Relaxed structures: amorphous Ge22Si20Te51Se7

A learned potential made each cell by melting and quenching, and DFT then relaxed it at 0 K.

A cell of the glass, with its volume free (22 Ge, 7 Se, 20 Si and 51 Te atoms), relaxed in r2SCAN+rVV10:
100
Lattice="14.8857 0 0 0 14.8857 0 0 0 14.8857" pbc="T T T"
Te 7.61 11.872 0.149
Si 13.537 14.04 0.322
Si 1.504 7.67 0.365
Si 4.978 11.909 0.384
Si 8.857 6.679 0.521
Te 0.87 12.692 0.652
Te 14.002 1.526 0.949
Te 4.294 14.486 0.861
Te 6.706 2.569 1.031
Se 14.337 8.322 1.177
Te 12.29 4.859 1.324
Te 6.873 7.921 1.439
Ge 4.862 5.071 1.574
Te 11.627 13.028 1.649
Te 2.97 3.071 1.792
Se 10.16 1.337 1.98
Ge 6.847 14.875 1.956
Si 9.971 5.358 2.071
Ge 14.004 10.963 2.28
Ge 8.761 3.247 2.388
Te 2.806 6.912 2.405
Ge 0.934 4.866 2.457
Ge 2.406 13.679 2.609
Te 5.18 11.044 2.975
Ge 13.96 0.647 3.428
Ge 13.357 13.088 3.679
Te 1.229 9.945 3.844
Se 8.995 12.583 3.796
Ge 7.283 7.024 3.87
Te 11.938 9.636 3.853
Si 2.978 11.776 4.023
Si 10.478 1.324 4.239
Te 5.691 4.996 4.213
Te 9.819 6.578 4.246
Te 5.526 0.211 4.372
Te 1.481 0.461 4.476
Ge 3.082 2.813 4.515
Te 12.691 2.296 5
Te 8.77 3.022 5.092
Te 0.968 4.305 5.12
Si 9.86 14.161 5.197
Te 7.03 9.294 5.251
Ge 6.15 12.562 5.253
Ge 10.177 11 5.411
Ge 13.943 10.083 5.663
Te 14.097 7.344 5.943
Te 12.025 13.063 6.024
Te 3.552 12.286 6.35
Ge 6.8 1.545 6.407
Te 3.503 7.468 6.376
Te 8.527 14.531 7.271
Si 1.246 7.27 7.441
Te 10.752 8.427 7.455
Ge 8.14 8.777 7.572
Te 4.335 3.791 7.837
Te 6.94 6.438 8.003
Te 12.155 4.384 8.105
Te 0.94 9.724 8.137
Te 1.016 1.406 8.824
Ge 4.623 7.841 8.832
Te 7.081 10.898 8.771
Te 4.861 14.773 8.935
Ge 10.967 6.438 9.149
Te 11.803 0.478 9.337
Si 3.443 1.955 9.286
Se 14.157 12.529 9.302
Te 1.044 5.667 9.375
Si 3.594 5.668 9.44
Ge 13.449 10.073 9.593
Ge 8.693 5.708 9.831
Si 11.196 2.874 9.905
Te 8.662 3.123 9.944
Te 2.84 10.592 10.035
Si 0.744 11.899 10.871
Te 10.277 10.333 11.147
Si 7.757 10.376 11.136
Si 0.549 0.686 11.195
Si 5.822 14.631 11.271
Te 12.349 6.848 11.435
Si 13.095 0.715 11.494
Te 8.291 14.181 11.539
Ge 3.675 2.665 11.598
Te 4.438 5.134 11.769
Si 8.413 6.864 11.906
Ge 1.57 8.367 11.875
Se 14.482 10.202 11.963
Te 6.454 8.402 12.098
Se 1.554 13.674 12.053
Te 12.303 3.007 12.202
Si 10.353 8.123 12.307
Te 4.764 12.518 12.281
Se 5.599 1.606 12.538
Si 7.248 12.125 12.581
Te 1.492 2.262 12.92
Te 12.465 13.639 12.957
Te 8.437 5.014 13.554
Te 0.787 5.926 13.589
Te 2.849 9.393 14.032
Ge 13.097 6.844 14.442
Te 10.48 8.542 14.794

A cell of the glass, with its volume free (22 Ge, 7 Se, 20 Si and 51 Te atoms), relaxed in r2SCAN+rVV10:
100
Lattice="14.975 0 0 0 14.975 0 0 0 14.975" pbc="T T T"
Te 1.709 13.314 0.016
Te 12.191 10.934 0.183
Te 10.517 3.647 0.299
Te 3.87 5.502 0.583
Ge 9.746 10.474 0.972
Te 5.942 13.521 0.977
Ge 0.399 2.687 1.161
Te 2.109 9.193 1.155
Se 13.199 7.047 1.518
Ge 14.438 13.645 1.542
Si 8.296 14.043 1.48
Te 6.12 9.104 1.742
Ge 11.191 1.633 1.895
Si 4.017 7.693 1.892
Ge 6.646 2.631 2.001
Te 7.408 5.023 2.566
Te 9.692 8.363 2.567
Si 12.733 10.791 2.643
Si 9.17 12.189 2.576
Te 0.732 0.699 3.015
Te 4.275 1.947 2.95
Si 12.18 8.517 2.993
Te 8.523 1.026 3.117
Te 0.02 11.549 3.251
Te 1.04 4.847 3.402
Si 13.627 5.768 3.364
Te 3.577 12.205 3.559
Ge 5.641 13.977 3.624
Si 5.411 10.522 3.718
Te 12.352 3.552 3.798
Te 11.296 12.51 3.877
Si 4.132 7.102 4.19
Te 7.508 11.798 4.477
Ge 5.756 5.349 4.551
Ge 14.608 2.384 4.977
Si 5.03 3.132 5.064
Te 13.029 7.469 5.146
Te 1.955 6.69 5.357
Si 5.109 8.879 5.385
Ge 9.453 2.769 5.602
Te 9.63 5.407 5.843
Ge 7.016 2.41 6.227
Te 7.447 8.506 6.254
Si 7.261 5.992 6.366
Te 2.091 14.108 6.398
Te 13.176 0.214 6.455
Se 1.891 10.118 6.662
Te 6.646 14.882 6.785
Te 3.469 3.164 7.039
Si 4.04 9.612 7.31
Te 13.382 4.2 7.555
Te 9.772 12.964 7.573
Se 4.924 11.697 7.706
Si 2.648 12.046 7.674
Si 12.419 1.978 8.11
Si 5.815 3.329 8.108
Ge 0.358 0.056 8.151
Te 10.636 8.076 8.209
Te 9.87 2.374 8.273
Ge 8.55 0.029 8.531
Se 6.571 5.449 8.511
Te 13.379 11.064 8.475
Se 4.141 8.236 9.15
Ge 11.122 11.819 9.468
Ge 14.878 12.947 9.509
Te 14.382 7.218 9.639
Ge 0.741 2.065 9.761
Se 2.041 11.942 9.84
Si 10.053 9.733 9.968
Te 7.608 10.599 9.957
Te 5.428 2.136 10.305
Ge 13.657 4.345 10.312
Si 11.902 7.262 10.283
Te 13.113 1.41 10.47
Ge 7.559 0.658 10.72
Ge 5.537 9.091 10.948
Te 11.117 5.051 10.969
Te 2.635 5.443 11.347
Te 2.194 0.468 11.422
Te 9.422 2.213 11.7
Te 10.98 13.086 11.741
Si 0.541 6.821 11.92
Te 14.148 12.806 12.036
Te 11.101 8.886 12.063
Ge 8.45 12.175 12.078
Te 6.401 13.814 12.14
Te 6.332 6.999 12.3
Se 0.918 9.024 12.309
Te 4.367 10.767 12.611
Ge 0.869 3.276 12.655
Si 0.582 14.63 13.182
Ge 3.943 6.687 13.263
Te 14.384 5.435 13.62
Ge 2.867 8.897 13.67
Te 8.045 10.344 13.948
Te 13.915 1.434 14.083
Si 9.05 1.964 14.137
Te 6.595 2.363 14.399
Te 2.575 2.511 14.621
Te 10.027 14.628 14.712

A cell of the glass, with its volume free (22 Ge, 7 Se, 20 Si and 51 Te atoms), relaxed in r2SCAN+rVV10:
100
Lattice="14.7666 0 0 0 14.7666 0 0 0 14.7666" pbc="T T T"
Te 1.346 4.178 0.01
Si 7.139 0.971 0.073
Te 12.486 10.332 0.23
Ge 5.022 14.465 0.284
Te 1.438 7.899 0.353
Ge 11.386 8.009 0.621
Si 14.561 5.998 0.714
Te 1.515 12.052 0.775
Te 11.878 2.804 0.89
Se 8.631 4.596 0.882
Ge 10.649 0.206 1.199
Ge 0.089 9.901 1.266
Te 4.871 3.621 1.662
Si 8.572 6.747 1.667
Si 14.479 13.598 1.691
Se 9.299 12.115 1.843
Te 5.533 10.887 2.02
Te 0.661 1.104 2.164
Te 8.034 1.541 2.426
Se 6.53 7.305 2.527
Ge 1.918 4.176 2.87
Te 4.274 14.632 2.89
Te 10.688 7.14 3.008
Si 7.421 12.215 3.074
Te 14.145 5.368 3.171
Si 5.48 5.418 3.357
Ge 12.826 2.779 3.471
Si 6.77 14.45 3.579
Ge 0.022 9.969 3.74
Si 13.599 13.204 3.806
Te 3.245 6.336 3.951
Ge 4.088 12.059 3.953
Te 11.745 0.1 4.112
Te 12.451 11.025 4.262
Te 10.502 3.687 4.478
Ge 1.762 11.429 4.725
Te 7.023 4.634 5.207
Te 7.776 11.157 5.295
Te 0.51 8.036 5.404
Te 0.741 13.707 5.424
Te 3.391 2.455 5.905
Te 6.799 0.306 6.036
Te 4.494 9.248 5.962
Te 14.45 2.436 6.143
Ge 10.738 13.21 6.082
Ge 5.283 11.813 6.207
Ge 9.663 8.413 6.452
Si 2.084 9.768 6.477
Si 5.236 3.864 6.806
Ge 9.327 0.399 6.865
Ge 10.276 2.736 6.876
Ge 1.676 4.227 7.077
Te 11.711 6.548 7.242
Ge 12.465 1.974 7.708
Te 7.514 7.545 7.842
Te 12.698 13.985 7.889
Se 4.3 5.662 7.955
Te 10.038 10.65 7.958
Te 3.743 13.592 7.998
Te 13.356 10.394 8.087
Ge 9.56 4.776 8.259
Si 0.995 9.725 8.617
Se 6.668 11.49 8.624
Te 6.51 2.813 8.735
Si 12.818 8.069 8.967
Ge 1.777 3.096 9.422
Te 0.484 7.333 9.351
Si 6.661 9.307 9.396
Te 8.919 14.666 9.435
Si 5.252 4.707 9.854
Te 4.289 8.546 9.949
Si 4.943 12.39 9.884
Te 2.016 0.439 9.998
Si 12.502 2.677 10.028
Si 11.248 13.937 10.021
Si 10.216 10.027 10.369
Te 10.432 3.918 10.649
Te 1.275 11.201 10.652
Te 14.451 4.04 10.805
Se 11.361 8.086 10.797
Si 3.714 10.744 11.02
Te 7.045 5.93 11.194
Te 3.295 4.236 11.351
Te 12.726 0.63 11.482
Ge 4.183 1.283 11.53
Te 7.958 9.828 11.518
Te 11.483 11.907 11.516
Te 6.014 13.82 11.66
Se 6.844 2.671 13.27
Te 5.649 6.431 13.517
Te 4.227 10.442 13.464
Te 9.049 14.606 13.588
Te 3.017 0.836 13.908
Te 12.569 6.157 13.952
Ge 8.547 11.941 14.187
Ge 5.918 12.313 14.183
Te 8.971 8.219 14.435
Ge 14.235 1.88 14.589
Te 12.812 13.773 14.603
Si 6.536 4.406 14.725

A cell of the glass, with its volume free (22 Ge, 7 Se, 20 Si and 51 Te atoms), relaxed in r2SCAN+rVV10:
100
Lattice="14.9508 0 0 0 14.9508 0 0 0 14.9508" pbc="T T T"
Te 13.152 9.349 0.049
Si 5.598 14.277 0.273
Te 13.558 2.393 0.439
Te 9.451 0.844 0.505
Ge 7.107 12.368 0.531
Ge 7.971 3.119 0.641
Te 2.365 4.995 0.634
Te 1.745 8.95 1.326
Ge 5.144 5.886 1.548
Se 12.077 6.007 1.491
Te 0.618 13.771 1.528
Si 12.832 8.053 2.218
Te 4.551 14.467 2.541
Si 3.589 7.568 2.64
Si 13.57 1.802 2.883
Se 7.425 6.894 2.942
Te 7.974 11.97 2.939
Te 11.493 13.33 2.943
Ge 10.117 0.634 3.007
Si 13.754 14.435 3.149
Te 5.192 3.776 3.338
Ge 0.155 8.159 3.322
Te 11.143 9.307 3.57
Te 4.588 9.697 3.569
Te 0.78 2.697 3.783
Te 11.471 2.696 3.925
Si 6.556 13.806 3.912
Te 1.917 6.424 4.272
Si 6.798 5.315 4.448
Te 8.114 0.675 4.749
Ge 6.852 8.705 4.741
Te 14.837 9.787 5.333
Te 14.523 13.945 5.493
Se 3.258 0.823 5.615
Te 12.72 5.94 5.62
Ge 12.557 8.542 5.616
Si 0.959 1.067 5.711
Se 5.651 12.685 5.691
Te 8.665 4.103 5.795
Ge 3.327 8.385 6.206
Te 5.65 6.642 6.277
Si 3.995 13.911 6.718
Si 10.454 5.623 6.841
Te 9.297 7.809 7.326
Te 10.795 11.543 7.346
Te 10.962 0.824 7.524
Si 11.398 9.16 7.585
Te 2.42 12.128 7.598
Ge 8.691 14.259 7.737
Te 0 2.156 7.773
Te 5.696 9.48 7.81
Te 6.853 1.431 8.221
Te 1.773 7.495 8.332
Te 3.971 4.041 8.356
Si 4.974 14.795 8.591
Si 4.429 11.288 8.938
Te 11.238 4.406 8.954
Si 1.981 2.721 9.209
Si 3.605 6.298 9.522
Te 12.799 8.56 9.58
Se 5.897 12.953 9.622
Te 13.4 13.281 9.738
Se 7.485 5.818 9.842
Si 11.388 14.945 9.843
Te 3.005 0.499 10.077
Ge 11.023 11.531 10.058
Ge 5.593 7.704 10.262
Se 9.533 13.636 10.254
Ge 11.137 6.631 10.418
Ge 0.996 9.791 10.729
Te 0.529 3.908 10.917
Te 8.4 9.674 10.95
Ge 5.441 2.264 10.971
Ge 9.161 2.47 10.971
Te 3.776 10.149 11.108
Ge 2.443 5.547 11.488
Ge 8.879 7.041 11.546
Te 11.655 1.684 11.651
Ge 6.74 4.468 11.753
Te 7.325 0.571 12.116
Si 14.149 13.261 12.181
Ge 5.47 11.923 12.438
Te 12.587 5.792 12.509
Te 0.522 0.422 12.569
Te 1.649 7.781 12.613
Te 0.541 11.311 12.925
Te 5.575 6.457 13.142
Te 9.011 4.11 13.177
Te 3.983 2.327 13.405
Si 3.635 4.836 13.447
Si 8.35 9.925 13.446
Te 3.696 13.402 13.821
Te 9.166 12.238 13.925
Te 12.394 13.49 13.973
Ge 6.437 1.484 14.422
Ge 11.632 7.266 14.419
Te 6.009 10.063 14.604
Si 14.258 0.081 14.718
Ge 0.381 6.924 14.881
Te 9.136 7.974 14.878

A cell of the glass, with its volume free (22 Ge, 7 Se, 20 Si and 51 Te atoms), relaxed in r2SCAN+rVV10:
100
Lattice="14.8461 0 0 0 14.8461 0 0 0 14.8461" pbc="T T T"
Te 0.558 7.958 0.027
Ge 5.509 1.681 0.304
Te 14.418 3.179 0.503
Si 2.514 9.441 0.531
Ge 12.241 0.993 0.568
Te 3.439 3.275 0.94
Si 4.367 8.113 0.973
Si 10.03 11.429 1.12
Te 11.913 12.971 1.125
Te 8.437 0.087 1.219
Si 7.704 2.573 1.177
Si 10.938 9.286 1.235
Te 5.77 14.162 1.471
Te 5.887 10.123 1.643
Se 9.229 7.791 1.764
Te 10.145 3.558 2.154
Te 0.243 14.375 2.522
Te 4.247 6.341 2.715
Te 1.976 10.701 2.653
Ge 0.381 2.156 2.797
Te 12.834 9.25 2.892
Si 7.929 9.208 3.024
Se 6.588 3.181 3.063
Ge 12.774 5.259 3.149
Ge 11.112 1.298 3.239
Te 8.808 11.536 3.387
Ge 2.594 3.097 3.629
Ge 8.295 4.892 3.714
Si 4.274 10.351 3.679
Te 3.732 0.705 4.058
Te 0.357 6.318 4.3
Te 13.183 2.835 4.409
Ge 4.671 8.138 4.552
Te 12.073 12.931 4.946
Ge 14.624 13.725 5.023
Ge 11.477 10.06 5.136
Te 7.229 8.078 5.159
Te 5.217 12.096 5.201
Te 11.276 6.39 5.298
Ge 9.955 1.487 5.55
Te 7.933 14.631 5.734
Te 1.057 11.637 5.934
Ge 0.782 4.269 6.116
Si 13.585 7.081 6.145
Te 8.82 3.781 6.217
Si 2.772 0.425 6.324
Te 3.109 7.997 6.589
Te 4.918 4.05 6.721
Ge 3.182 12.894 6.771
Te 0.304 0.698 6.851
Te 13.408 9.385 6.962
Ge 11.366 4.521 7.294
Ge 2.759 5.45 7.331
Si 11.444 13.675 7.324
Se 11.486 1.106 7.445
Te 8.508 10.914 7.455
Si 9.155 13.337 7.48
Si 3.858 1.926 7.774
Te 14.191 5.637 8.084
Ge 7.1 4.11 8.762
Te 7.9 6.731 8.783
Te 5.836 0.873 8.928
Ge 1.944 9.824 8.909
Te 12.912 12.508 8.928
Si 10.173 5.693 9.218
Te 3.39 12.179 9.254
Te 2.29 2.309 9.745
Ge 3.091 5.739 9.884
Si 8.643 11.517 9.879
Te 8.897 14.029 9.928
Te 4.049 8.313 10
Se 11.592 7.111 10.364
Te 9.813 3.411 10.452
Si 4.631 2.114 10.81
Te 0.016 9.406 10.848
Te 5.304 4.591 10.97
Se 10.39 10.531 10.978
Te 6.651 10.625 11.103
Te 13.827 0.968 11.33
Ge 12.008 13.595 11.257
Ge 1.022 13.896 11.455
Te 1.202 5.466 11.693
Si 1.227 7.88 12.416
Si 3.456 8.528 12.44
Si 8.707 9.871 12.398
Si 10.806 7.202 12.541
Te 5.141 0.601 12.739
Se 8.565 7.593 12.766
Te 14.028 12.296 12.777
Si 10.053 3.517 13.001
Se 10.646 1.375 13.437
Te 3.37 10.847 13.43
Te 5.037 6.995 13.706
Ge 1.742 2.603 13.775
Te 11.726 5.232 13.789
Te 12.008 9.091 13.75
Ge 13.927 14.755 13.783
Te 7.755 4.107 13.944
Te 8.299 11.637 14.144
Te 1.723 14.731 14.116

A cell of the glass, with its volume free (22 Ge, 7 Se, 20 Si and 51 Te atoms), relaxed in r2SCAN+rVV10:
100
Lattice="15.0212 0 0 0 15.0212 0 0 0 15.0212" pbc="T T T"
Te 11.454 8.129 0.201
Si 1 4.162 0.27
Si 1.84 9.486 0.499
Te 7.604 11.154 0.659
Si 13.256 9.778 0.8
Ge 6.086 5.755 1.004
Te 4.508 14 1.206
Te 2.501 5.858 1.339
Se 15.003 8.398 1.329
Te 0.703 13.008 1.471
Te 8.299 0 1.879
Si 13.351 2.007 1.907
Si 6.72 13.063 2.034
Te 0.88 2.362 2.088
Te 3.576 10.071 2.231
Te 12.55 14.664 2.18
Ge 10.326 9.015 2.441
Si 2.953 12.472 2.454
Te 12.187 10.863 2.834
Ge 8.055 9.981 2.983
Te 7.684 3.685 3.167
Te 6.585 7.592 3.16
Te 11.987 3.164 3.719
Te 10.764 6.828 3.848
Ge 7.388 1.262 3.961
Te 4.849 1.26 4.544
Te 6.656 12.331 4.461
Ge 12.315 0.711 4.551
Ge 4.006 5.681 4.678
Te 14.421 8.506 4.769
Te 2.559 12.881 4.938
Ge 8.449 6.989 4.972
Te 14.86 0.398 5.138
Te 1.275 4.657 5.31
Si 4.824 13.866 5.3
Ge 7.751 4.69 5.542
Se 3.216 7.892 5.457
Si 1.159 7.182 5.915
Te 10.076 10.437 6.001
Ge 8.622 0.87 6.107
Te 10.713 14.345 6.074
Si 8.432 8.663 6.729
Te 9.47 3.217 6.882
Te 5.507 4.997 6.93
Te 6.095 9.415 6.93
Te 13.5 12.126 6.894
Te 12.281 5.665 7.124
Ge 13.156 8.198 7.067
Si 0.184 1.432 7.4
Si 0.802 3.732 7.629
Ge 4.342 2.393 7.688
Te 5.206 13.501 7.744
Ge 11.917 10.289 7.903
Ge 7.294 0.007 8.084
Te 2.098 0.148 8.418
Te 0.423 7.509 8.425
Si 14.251 5.197 8.585
Te 9.256 7.353 8.723
Te 13.14 1.09 8.76
Ge 13.918 13.464 9.206
Te 2.693 4.11 9.306
Ge 7.719 4.572 9.258
Te 8.477 12.98 9.251
Se 3.863 8.331 9.527
Ge 5.748 9.977 9.546
Te 6.314 1.961 9.597
Ge 10.729 10.233 10.21
Ge 7.369 8.171 10.439
Te 1.059 10.987 10.542
Ge 0.533 0.173 10.632
Te 10.24 1.498 10.627
Te 13.927 4.61 10.994
Se 12.431 8.649 10.978
Si 9.956 14.038 10.988
Ge 0.908 2.809 11.058
Te 12.067 12.627 11.092
Te 9.827 4.764 11.174
Te 6.077 5.835 11.246
Si 2.74 9.186 11.286
Te 2.77 14.454 12.262
Te 1.565 7.219 12.428
Ge 10.946 7.386 12.425
Te 8.784 9.055 12.438
Si 2.077 12.07 12.582
Si 7.909 4.865 12.788
Te 4.158 10.638 12.845
Si 9.267 1.369 12.945
Se 9.046 14.111 13.128
Te 7.029 2.519 13.338
Te 2.383 3.18 13.346
Se 14.049 0.959 13.44
Se 13.736 11.033 13.974
Te 5.376 7.759 14.389
Ge 1.385 0.754 14.493
Si 2.889 7.635 14.535
Si 0.897 11.419 14.526
Si 12.996 2.524 14.703
Te 13.738 4.967 14.664
Te 10.48 2.619 14.755
Te 8.562 6.02 14.92
